Relaxed structures from a DFT study of one impact of a neutral 25 eV Ar atom on chlorinated monoclinic HfO2(-111), with 2.3 terminal Cl and 6.9 bridging Cl per nm²; incident along the normal, aimed at a point 0.1 Å from the highest Hf atom, on a line that passes 0.10 Å from Hf at the top and 1.27 Å from O 1.5 Å below the top

They can include metastable forms, forms that only their symmetry keeps from distorting, and reference structures, such as a clean host or a free molecule. Many lattices were held, and may come from another functional. Learned potentials proposed many of the starting structures, and made any amorphous part.

A slab after an impact (48 Cl, 72 Hf and 120 O atoms), relaxed in r2SCAN with the first 84 atoms held:
240
Lattice="6.9255 11.0328 0 -16.8154 11.0328 0 0 0 25.3" pbc="T T F"
Cl -1.092 5.788 2.001
Cl -6.699 9.465 2
Cl 5.171 9.465 2
Cl -12.304 13.142 2
Cl -0.433 13.142 2
Cl -6.037 16.821 2.001
Cl -0.351 2.509 2.469
Cl -5.957 6.187 2.468
Cl -11.561 9.863 2.469
Cl 0.31 9.863 2.469
Cl -5.296 13.542 2.469
Cl -10.902 17.22 2.468
Cl -3.926 3.608 2.684
Cl -9.531 7.286 2.684
Cl 2.34 7.286 2.684
Cl -15.136 10.963 2.684
Cl -3.265 10.963 2.684
Cl -8.871 14.641 2.684
Cl 2.283 4.305 2.99
Cl -3.322 7.982 2.99
Cl -8.927 11.66 2.99
Cl 2.943 11.66 2.99
Cl -2.662 15.338 2.99
Cl -8.267 19.015 2.99
Hf -2.276 2.335 4.177
Hf -7.881 6.012 4.177
O -0.821 7.824 4.192
Hf -13.487 9.69 4.177
Hf -1.616 9.69 4.177
O -6.426 11.501 4.192
O 5.445 11.501 4.192
Hf -7.221 13.368 4.177
O -12.03 15.179 4.191
O -0.16 15.179 4.191
Hf -12.826 17.045 4.177
O -5.766 18.857 4.192
Hf -1.853 6.087 4.281
Hf -7.458 9.765 4.281
Hf 4.412 9.765 4.281
Hf -13.063 13.442 4.281
Hf -1.193 13.442 4.281
Hf -6.798 17.12 4.281
O -1.466 4.158 4.473
O -7.071 7.835 4.473
O 4.799 7.835 4.473
O -12.676 11.513 4.472
O -0.806 11.513 4.472
O -6.411 15.19 4.473
Hf 0.519 3.752 4.666
Hf -5.086 7.429 4.666
Hf -10.691 11.107 4.667
Hf 1.179 11.107 4.667
Hf -4.426 14.784 4.666
Hf -10.031 18.462 4.666
O -3.825 5.729 4.76
O -9.43 9.406 4.759
O 2.44 9.406 4.759
O -15.035 13.083 4.759
O -3.165 13.083 4.759
O -8.77 16.761 4.76
Hf -5.153 4.098 4.874
Hf -10.759 7.775 4.874
Hf 1.112 7.775 4.874
Hf -16.364 11.453 4.874
Hf -4.493 11.453 4.874
Hf -10.098 15.131 4.874
O 0.29 5.77 5.121
O -5.314 9.447 5.121
O -10.92 13.125 5.122
O 0.951 13.125 5.122
O -4.655 16.803 5.121
O -10.259 20.48 5.121
O -0.585 2.196 5.509
O -6.19 5.873 5.509
O -11.795 9.551 5.509
O 0.076 9.551 5.509
O -5.53 13.229 5.509
O -11.135 16.906 5.509
O -3.488 2.891 5.671
O -9.093 6.569 5.671
O 2.777 6.569 5.671
O -14.698 10.246 5.671
O -2.827 10.246 5.671
O -8.433 13.924 5.671
O -1.854 6.597 6.401
O -7.45 10.264 6.405
O 4.42 10.263 6.406
O -13.057 13.949 6.403
O -1.188 13.95 6.402
O -6.799 17.629 6.403
O 1.023 3.881 6.761
O -4.569 7.551 6.759
O -10.179 11.231 6.761
O 1.692 11.232 6.761
O -3.923 14.914 6.762
O -9.514 18.586 6.76
O -5.368 3.967 6.995
O -10.971 7.646 6.992
O 0.9 7.646 6.993
O -16.586 11.323 6.996
O -4.715 11.324 6.996
O -10.314 15 6.996
Hf -0.162 5.714 7.294
Hf -5.763 9.388 7.297
Hf -11.376 13.071 7.298
Hf 0.495 13.072 7.297
Hf -5.107 16.747 7.294
Hf -10.709 20.422 7.297
O -7.01 7.763 7.448
O 4.86 7.763 7.447
O -0.754 11.45 7.446
O -1.412 4.087 7.452
O -12.626 11.449 7.452
O -6.357 15.12 7.452
Hf -0.265 2.324 7.633
Hf -5.868 6.003 7.633
Hf -11.476 9.682 7.634
Hf 0.394 9.682 7.633
Hf -5.211 13.358 7.633
Hf -10.813 17.035 7.632
Hf -3.339 3.474 7.68
Hf -8.942 7.156 7.677
Hf 2.929 7.157 7.678
Hf -14.551 10.832 7.679
Hf -2.679 10.834 7.679
Hf -8.283 14.507 7.679
O -2.188 1.691 7.838
O -7.794 5.372 7.837
O -13.404 9.054 7.84
O -1.534 9.054 7.839
O -7.133 12.724 7.839
O -12.74 16.405 7.84
Hf -2.767 7.416 8.003
Hf -8.372 11.092 8.003
Hf 3.498 11.093 8.003
Hf -13.984 14.778 8.001
Hf -2.113 14.778 8.001
Hf -7.712 18.449 8.003
O -3.844 5.501 8.311
O -9.457 9.182 8.311
O 2.414 9.183 8.311
O -15.055 12.857 8.307
O -3.187 12.856 8.309
O -8.789 16.534 8.311
O 1.635 5.596 8.536
O -3.962 9.258 8.543
O -9.569 12.939 8.543
O 2.3 12.938 8.543
O -3.309 16.629 8.536
O -8.905 20.291 8.544
O -1.083 6.518 8.907
O -6.693 10.201 8.907
O 5.174 10.199 8.908
O -12.315 13.889 8.906
O -0.444 13.89 8.903
O -6.029 17.551 8.907
O -0.108 2.927 9.658
O -5.713 6.623 9.659
O -11.312 10.292 9.66
O 0.558 10.289 9.661
O -5.054 13.959 9.658
O -10.66 17.653 9.659
O -3.013 3.606 9.775
O -8.601 7.283 9.769
O 3.268 7.281 9.768
O -14.208 10.959 9.771
O -2.339 10.957 9.769
O -7.957 14.641 9.774
O -3.194 7.357 10.187
O -8.814 11.04 10.188
O 3.056 11.038 10.186
O -14.442 14.727 10.183
O -2.572 14.73 10.182
O -8.14 18.391 10.187
Hf -4.048 5.369 10.435
Hf -9.645 9.048 10.437
Hf 2.223 9.046 10.437
Hf -15.257 12.725 10.432
Hf -3.388 12.725 10.433
Hf -8.994 16.402 10.435
O -5.387 3.749 10.546
O -10.988 7.434 10.547
O 0.881 7.433 10.547
O -16.587 11.1 10.545
O -4.716 11.1 10.544
O -10.334 14.782 10.546
Hf 2.142 5.722 10.594
Hf -3.451 9.392 10.595
Hf -9.067 13.07 10.599
Hf 2.804 13.068 10.6
Hf -2.802 16.757 10.594
Hf -8.396 20.425 10.599
O -2.136 1.63 10.843
O -7.744 5.314 10.842
O -13.335 8.987 10.843
O -1.466 8.988 10.849
O -7.081 12.664 10.843
O -12.69 16.345 10.843
Hf -1.099 7.05 11.036
Hf -6.695 10.73 11.034
Hf 5.174 10.729 11.034
Hf -12.313 14.411 11.034
Hf -0.441 14.414 11.032
Hf -6.043 18.083 11.034
Hf -1.34 3.453 11.171
O -2.153 5.313 11.198
Hf -6.939 7.132 11.176
O -7.736 8.989 11.19
O 4.134 8.988 11.186
Hf -12.544 10.812 11.171
Hf -0.673 10.812 11.173
O -13.358 12.673 11.189
O -1.482 12.674 11.178
Hf -6.285 14.487 11.172
O -7.098 16.346 11.199
Hf -11.884 18.163 11.176
Cl 0.394 5.151 12.282
Cl -5.194 8.829 12.287
Cl -10.819 12.512 12.286
Cl 1.05 12.513 12.287
Cl -4.55 16.186 12.281
Cl -10.144 19.864 12.289
Cl 0.342 2.181 12.633
Cl -5.261 5.856 12.637
Cl -10.855 9.545 12.634
Cl 1.016 9.544 12.635
Cl -4.599 13.216 12.633
Cl -10.204 16.891 12.636
Cl -8.869 6.927 12.849
Cl 3.002 6.928 12.849
Cl -14.464 10.597 12.85
Cl -2.589 10.607 12.849
Cl -3.254 3.23 12.854
Cl -8.199 14.264 12.855
Cl -1.739 7.365 13.347
Cl -7.34 11.032 13.345
Cl 4.513 11.033 13.342
Cl -12.968 14.718 13.342
Cl -1.113 14.712 13.338
Cl -6.686 18.395 13.344
